Relaxed point defects in NiPt2Hf3 (Cmcm)

Each is one defect in a periodic cell, named by the atoms that it adds and removes. Nearby atoms may have rearranged, and its site needn't be the most stable one. Unless it was free, the lattice is the bulk crystal's, which may come from another functional.

One Ni vacancy (Hf30Ni9Pt20), relaxed in r2SCAN:
59
Lattice="-8.3604 -5.0787 0 16.7208 0 0 0 0 12.6047" pbc="T T T"
Hf -3.331 -3.659 1.115
Hf 3.331 -3.659 1.115
Hf 6.641 -3.672 1.124
Hf 10.08 -3.672 1.124
Pt 0 -0.872 1.112
Pt 3.354 -0.921 1.07
Pt 6.696 -0.931 1.074
Pt 10.025 -0.931 1.074
Pt 13.367 -0.921 1.07
Hf 0 -3.64 1.157
Ni -4.973 -4.19 3.151
Ni -1.69 -4.172 3.151
Ni 1.69 -4.172 3.151
Ni 4.973 -4.19 3.151
Hf -1.689 -1.464 3.151
Hf 1.689 -1.464 3.151
Hf 5.024 -1.481 3.151
Hf 11.697 -1.481 3.151
Hf 8.36 -1.315 3.151
Hf 0 -3.64 5.146
Hf -3.331 -3.659 5.187
Hf 3.331 -3.659 5.187
Hf 6.641 -3.672 5.178
Hf 10.08 -3.672 5.178
Pt 0 -0.872 5.191
Pt 3.354 -0.921 5.232
Pt 6.696 -0.931 5.228
Pt 10.025 -0.931 5.228
Pt 13.367 -0.921 5.232
Pt -5.023 -4.164 7.376
Pt -1.652 -4.163 7.372
Pt 1.652 -4.163 7.372
Pt 5.023 -4.164 7.376
Pt 8.36 -4.175 7.366
Hf -1.685 -1.42 7.447
Hf 1.685 -1.42 7.447
Hf 5.023 -1.42 7.442
Hf 8.36 -1.438 7.427
Hf 11.698 -1.42 7.442
Hf -3.335 -3.619 9.454
Hf 0 -3.616 9.454
Hf 3.335 -3.619 9.454
Hf 6.693 -3.616 9.454
Hf 10.028 -3.616 9.454
Ni 0 -0.903 9.454
Ni 3.34 -0.898 9.454
Ni 6.707 -0.904 9.454
Ni 10.014 -0.904 9.454
Ni 13.381 -0.898 9.454
Pt -5.023 -4.164 11.531
Pt -1.652 -4.163 11.535
Pt 1.652 -4.163 11.535
Pt 5.023 -4.164 11.531
Pt 8.36 -4.175 11.541
Hf -1.685 -1.42 11.46
Hf 1.685 -1.42 11.46
Hf 5.023 -1.42 11.465
Hf 8.36 -1.438 11.481
Hf 11.698 -1.42 11.465
